Relaxed crystal structures

Y5Rh2Bi (I4/mcm), relaxed in r2SCAN:
{"group": "I4/mcm", "cell": {"a": 7.767, "c": 13.739}, "sites": [["Y", "4c", 0, 0, 0], ["Y", "16l", 0.156, 0.656, 0.1335], ["Rh", "8h", 0.3593, 0.8593, 0], ["Bi", "4a", 0, 0, 0.25]]}

Y5Si3 (I4/mcm), relaxed in r2SCAN:
{"group": "I4/mcm", "cell": {"a": 7.552, "c": 13.634}, "sites": [["Y", "4c", 0, 0, 0], ["Y", "16l", 0.1711, 0.6711, 0.1442], ["Si", "8h", 0.375, 0.875, 0], ["Si", "4a", 0, 0, 0.25]]}

Y4ScSi3 (I4/mcm), relaxed in r2SCAN:
{"group": "I4/mcm", "cell": {"a": 7.27, "c": 14.228}, "sites": [["Sc", "4c", 0, 0, 0], ["Y", "16l", 0.1757, 0.6757, 0.1428], ["Si", "8h", 0.3761, 0.8761, 0], ["Si", "4a", 0, 0, 0.25]]}

Y4ZrSi3 (I4/mcm), relaxed in r2SCAN:
{"group": "I4/mcm", "cell": {"a": 7.331, "c": 14.011}, "sites": [["Zr", "4c", 0, 0, 0], ["Y", "16l", 0.1727, 0.6727, 0.1416], ["Si", "8h", 0.3749, 0.8749, 0], ["Si", "4a", 0, 0, 0.25]]}

Y4MgSi3 (I4/mcm), relaxed in r2SCAN:
{"group": "I4/mcm", "cell": {"a": 7.167, "c": 14.423}, "sites": [["Mg", "4c", 0, 0, 0], ["Y", "16l", 0.176, 0.676, 0.1424], ["Si", "8h", 0.3807, 0.8807, 0], ["Si", "4a", 0, 0, 0.25]]}

Y4MgGeSi2 (I4/mcm), relaxed in r2SCAN:
{"group": "I4/mcm", "cell": {"a": 7.183, "c": 14.451}, "sites": [["Mg", "4c", 0, 0, 0], ["Y", "16l", 0.1753, 0.6753, 0.1417], ["Si", "8h", 0.3806, 0.8806, 0], ["Ge", "4a", 0, 0, 0.25]]}

Y4MgGaSi2 (I4/mcm), relaxed in r2SCAN:
{"group": "I4/mcm", "cell": {"a": 7.228, "c": 14.54}, "sites": [["Mg", "4c", 0, 0, 0], ["Y", "16l", 0.1767, 0.6767, 0.1408], ["Si", "8h", 0.3818, 0.8818, 0], ["Ga", "4a", 0, 0, 0.25]]}

Y4AlSi3 (I4/mcm), relaxed in r2SCAN:
{"group": "I4/mcm", "cell": {"a": 7.001, "c": 14.594}, "sites": [["Al", "4c", 0, 0, 0], ["Y", "16l", 0.1771, 0.6771, 0.141], ["Si", "8h", 0.3779, 0.8779, 0], ["Si", "4a", 0, 0, 0.25]]}

LiY4Si3 (I4/mcm), relaxed in r2SCAN:
{"group": "I4/mcm", "cell": {"a": 7.262, "c": 14.032}, "sites": [["Li", "4c", 0, 0, 0], ["Y", "16l", 0.1765, 0.6765, 0.1415], ["Si", "8h", 0.3829, 0.8829, 0], ["Si", "4a", 0, 0, 0.25]]}

LiY4GaSi2 (I4/mcm), relaxed in r2SCAN:
{"group": "I4/mcm", "cell": {"a": 7.27, "c": 14.348}, "sites": [["Li", "4c", 0, 0, 0], ["Y", "16l", 0.1774, 0.6774, 0.1395], ["Si", "8h", 0.3835, 0.8835, 0], ["Ga", "4a", 0, 0, 0.25]]}

LiY4ZnSi2 (I4/mcm), relaxed in r2SCAN:
{"group": "I4/mcm", "cell": {"a": 7.208, "c": 14.581}, "sites": [["Li", "4c", 0, 0, 0], ["Y", "16l", 0.1759, 0.6759, 0.1397], ["Si", "8h", 0.3825, 0.8825, 0], ["Zn", "4a", 0, 0, 0.25]]}

LiY4AlSi2 (I4/mcm), relaxed in r2SCAN:
{"group": "I4/mcm", "cell": {"a": 7.339, "c": 14.44}, "sites": [["Li", "4c", 0, 0, 0], ["Y", "16l", 0.1772, 0.6772, 0.1378], ["Si", "8h", 0.3842, 0.8842, 0], ["Al", "4a", 0, 0, 0.25]]}

LiY4AlSi2 (I4/mcm), relaxed in PBEsol:
{"group": "I4/mcm", "cell": {"a": 7.23, "c": 14.328}, "sites": [["Li", "4c", 0, 0, 0], ["Y", "16l", 0.1759, 0.6759, 0.1382], ["Si", "8h", 0.3823, 0.8823, 0], ["Al", "4a", 0, 0, 0.25]]}

LiY4AlSi2 (C2/m), relaxed in r2SCAN:
{"group": "C2/m", "cell": {"a": 8.671, "b": 15.029, "c": 5.926, "beta": 82.65}, "sites": [["Y", "4g", 0, 0.3402, 0], ["Li", "4h", 0, 0.3226, 0.5], ["Y", "4i", 0.2263, 0, 0.2083], ["Y", "8j", 0.8546, 0.1419, 0.2909], ["Al", "4i", 0.4043, 0, 0.6957], ["Si", "8j", 0.8247, 0.1929, 0.7866]]}

Y4ZrAlSi2 (C2/m), no spin, relaxed in r2SCAN:
{"group": "C2/m", "cell": {"a": 8.393, "b": 14.723, "c": 6.298, "beta": 89.3}, "sites": [["Y", "4g", 0, 0.3358, 0], ["Zr", "4h", 0, 0.3211, 0.5], ["Y", "4i", 0.2343, 0, 0.2564], ["Y", "8j", 0.8768, 0.1248, 0.255], ["Al", "4i", 0.4095, 0, 0.691], ["Si", "8j", 0.801, 0.1984, 0.7348]]}

LiY4AlSi2 (Pmm2), relaxed in r2SCAN:
{"group": "Pmm2", "cell": {"a": 4.395, "b": 3.86, "c": 11.138}, "sites": [["Y", "1a", 0, 0, 0.16], ["Y", "1b", 0, 0.5, 0.8534], ["Y", "1c", 0.5, 0, 0.6358], ["Y", "1d", 0.5, 0.5, 0.3705], ["Si", "1a", 0, 0, 0.4351], ["Si", "1b", 0, 0.5, 0.5741], ["Li", "1c", 0.5, 0, 0.9286], ["Al", "1d", 0.5, 0.5, 0.0862]]}
